Relaxed structures: Fm-3m Al(100) on Pnma CaTiO3(010)

4 cells of Al(100) on 1 of CaTiO3(010), with [01-1] along [001]; the film is strained by −3.2% and −4.7% in the plane and +4.5% along its normal. The learned potential PET-MAD placed the film on the substrate, for up to three pairs of terminations. DFT then relaxed up to 6 Å on each side of the interface, with the rest of the substrate held and the rest of the film rigid, and the same atoms of each slab alone.

The strained slab of Fm-3m Al(100) alone (Al24), relaxed in r2SCAN+rVV10:
24
Lattice="5.3625 0 0 0 5.4441 0 0 0 24" pbc="T T F"
Al 0.016 2.692 6.799
Al 2.697 2.683 6.799
Al 2.669 5.405 6.799
Al 5.35 5.414 6.799
Al 1.343 1.327 8.869
Al 4.024 1.327 8.869
Al 1.343 4.049 8.869
Al 4.024 4.049 8.869
Al 0.001 2.687 10.943
Al 2.682 2.688 10.943
Al 0.004 5.41 10.943
Al 2.685 5.41 10.943
Al 1.344 1.327 13.033
Al 4.025 1.327 13.033
Al 1.344 4.049 13.033
Al 4.025 4.049 13.033
Al 0.001 2.687 15.12
Al 2.682 2.687 15.12
Al 0.001 5.409 15.12
Al 2.682 5.409 15.12
Al 1.342 1.325 17.209
Al 4.024 1.325 17.209
Al 1.342 4.047 17.209
Al 4.024 4.047 17.209

The interface (Al24Ca10O30Ti10), relaxed in r2SCAN+rVV10:
74
Lattice="5.3625 0 0 0 5.4441 0 0 0 43.2" pbc="T T F"
O 3.027 2.587 6.508
O 5.021 5.307 6.507
Ca 2.774 0.259 6.717
Ca 5.277 2.984 6.717
O 1.096 1.595 8.124
O 1.587 4.319 8.123
Ti 0.003 0.055 8.359
Ti 2.682 2.776 8.358
O 3.775 1.091 8.672
O 4.27 3.814 8.671
O 0.396 0.098 10.319
Ca 5.337 2.506 10.344
O 2.286 2.821 10.319
Ca 2.708 5.226 10.345
O 3.803 1.143 11.902
O 4.24 3.865 11.902
Ti 0 0 12.206
Ti 2.681 2.722 12.206
O 1.122 1.579 12.51
O 1.559 4.302 12.51
Ca 2.637 0.225 14.111
O 3.089 2.623 14.111
Ca 0.044 2.947 14.111
O 4.954 5.345 14.111
O 1.122 1.579 15.711
O 1.559 4.302 15.711
Ti 0 0 16.016
Ti 2.681 2.722 16.016
O 3.803 1.143 16.32
O 4.24 3.865 16.32
O 0.408 0.099 17.921
Ca 5.319 2.497 17.921
O 2.273 2.821 17.921
Ca 2.725 5.219 17.921
O 3.807 1.141 19.524
O 4.238 3.863 19.524
Ti 2.678 2.719 19.791
Ti 0 5.441 19.79
O 1.131 1.565 20.145
O 1.552 4.286 20.145
Ca 2.62 0.238 21.706
Ca 0.062 2.959 21.706
O 3.147 2.605 21.75
O 4.898 5.327 21.75
O 1.184 1.506 23.229
O 1.498 4.228 23.229
Ti 0.027 0.098 23.536
Ti 2.656 2.82 23.536
O 3.827 1.129 24.021
O 4.219 3.851 24.021
Al 3.751 1.054 25.857
Al 4.297 3.776 25.857
Al 1.489 2.715 26.37
Al 1.197 5.437 26.37
Al 5.279 1.435 28.335
Al 2.771 4.158 28.335
Al 2.648 1.414 28.444
Al 0.039 4.135 28.444
Al 1.357 0.074 30.439
Al 1.33 2.796 30.439
Al 4.037 0.051 30.465
Al 4.013 2.773 30.465
Al 0.003 1.425 32.541
Al 2.684 1.425 32.541
Al 0.003 4.147 32.541
Al 2.684 4.147 32.541
Al 1.341 0.063 34.627
Al 4.022 0.063 34.627
Al 1.341 2.785 34.627
Al 4.022 2.785 34.627
Al 0.001 1.423 36.717
Al 2.683 1.423 36.717
Al 0.001 4.145 36.717
Al 2.683 4.145 36.717
